Relaxed structures from a DFT study of gaseous InMe2(OCH2CF3); name: dimethyl(2,2,2-trifluoroethoxo)indium

They can include metastable forms and fragments. An ion may have rearranged or come apart. Learned potentials proposed many of the starting structures.

The neutral form of InMe2(OCH2CF3) (4 C, 3 F, 8 H, 1 In and 1 O atoms, singlet), relaxed in ωB97X-D3(BJ):
17
pbc="F F F"
In 1.105 0.078 0.309
C 0.466 -0.59 2.226
H 1.312 -0.874 2.867
H -0.106 0.207 2.725
H -0.193 -1.464 2.108
C 2.783 0.021 -0.986
H 2.852 0.981 -1.519
H 3.723 -0.171 -0.45
H 2.638 -0.775 -1.733
F -3.286 -0.652 -0.714
C -2.034 -0.27 -1.027
F -1.953 -0.179 -2.362
F -1.205 -1.303 -0.661
C -1.627 1.014 -0.31
O -0.294 1.303 -0.528
H -2.286 1.812 -0.702
H -1.894 0.859 0.757

The cation of InMe2(OCH2CF3) (4 C, 3 F, 8 H, 1 In and 1 O atoms, charge +1, doublet), relaxed in ωB97X-D3(BJ):
17
pbc="F F F"
In 1.258 -0.444 0.587
C 0.588 -0.925 2.503
H 1.281 -1.632 2.981
H 0.529 -0.011 3.111
H -0.408 -1.385 2.435
C 2.262 -0.175 -1.219
H 2.259 0.891 -1.487
H 3.3 -0.526 -1.131
H 1.749 -0.748 -2.005
F -2.911 -0.284 -1.497
C -1.666 0.028 -1.186
F -0.947 0.193 -2.299
F -1.111 -1.039 -0.517
C -1.592 1.267 -0.286
O -0.38 1.407 0.329
H -1.854 2.189 -0.845
H -2.356 1.195 0.524

The anion of InMe2(OCH2CF3) (4 C, 3 F, 8 H, 1 In and 1 O atoms, charge -1, doublet), relaxed in ωB97X-D3(BJ):
17
pbc="F F F"
In 1.31 0.875 0.406
C 0.828 -0.296 2.228
H 1.707 -0.349 2.895
H -0.007 0.141 2.8
H 0.551 -1.325 1.937
C 3 0.086 -0.77
H 3.071 0.595 -1.745
H 3.958 0.216 -0.239
H 2.841 -0.992 -0.953
F -3.884 -0.083 -0.694
C -2.636 -0.144 -1.252
F -2.726 0.501 -2.436
F -2.416 -1.447 -1.536
C -1.591 0.453 -0.315
O -0.34 0.405 -0.859
H -1.962 1.485 -0.102
H -1.705 -0.119 0.635

The neutral form of InMe(OCH2CF3) (3 C, 3 F, 5 H, 1 In and 1 O atoms, doublet), relaxed in ωB97X-D3(BJ):
13
pbc="F F F"
In -0.127 1.489 0.779
C -1.361 2.685 -0.57
H -2.316 2.157 -0.707
H -1.539 3.688 -0.162
H -0.822 2.739 -1.527
F 0.711 -3.224 0.923
C 0.251 -2.068 0.404
F -0.636 -1.554 1.303
F -0.455 -2.369 -0.699
C 1.386 -1.087 0.132
O 0.909 0.129 -0.327
H 2.037 -1.566 -0.623
H 1.964 -1.02 1.075

The cation of InMe(OCH2CF3) (3 C, 3 F, 5 H, 1 In and 1 O atoms, charge +1, singlet), relaxed in ωB97X-D3(BJ):
13
pbc="F F F"
In 0.689 -0.148 -0.935
C 2.113 -1.542 -1.502
H 3.086 -1.218 -1.106
H 1.825 -2.512 -1.075
H 2.138 -1.588 -2.599
F -2.038 0.231 2.345
C -1.064 0.527 1.515
F -0.531 -0.713 1.054
F -0.053 1.094 2.168
C -1.509 1.317 0.293
O -0.493 1.347 -0.689
H -1.726 2.346 0.618
H -2.436 0.859 -0.088

The anion of InMe(OCH2CF3) (3 C, 3 F, 5 H, 1 In and 1 O atoms, charge -1, singlet), relaxed in ωB97X-D3(BJ):
13
pbc="F F F"
In 2.118 1.078 0.878
C 0.853 2.092 -0.736
H 1.196 3.137 -0.856
H 0.947 1.593 -1.721
H -0.224 2.119 -0.478
F -2.269 -1.632 -0.048
C -1.191 -1.355 0.749
F -1.087 -2.397 1.606
F -1.538 -0.279 1.49
C 0.069 -1.125 -0.084
O 1.162 -0.857 0.684
H -0.211 -0.317 -0.796
H 0.174 -2.058 -0.688
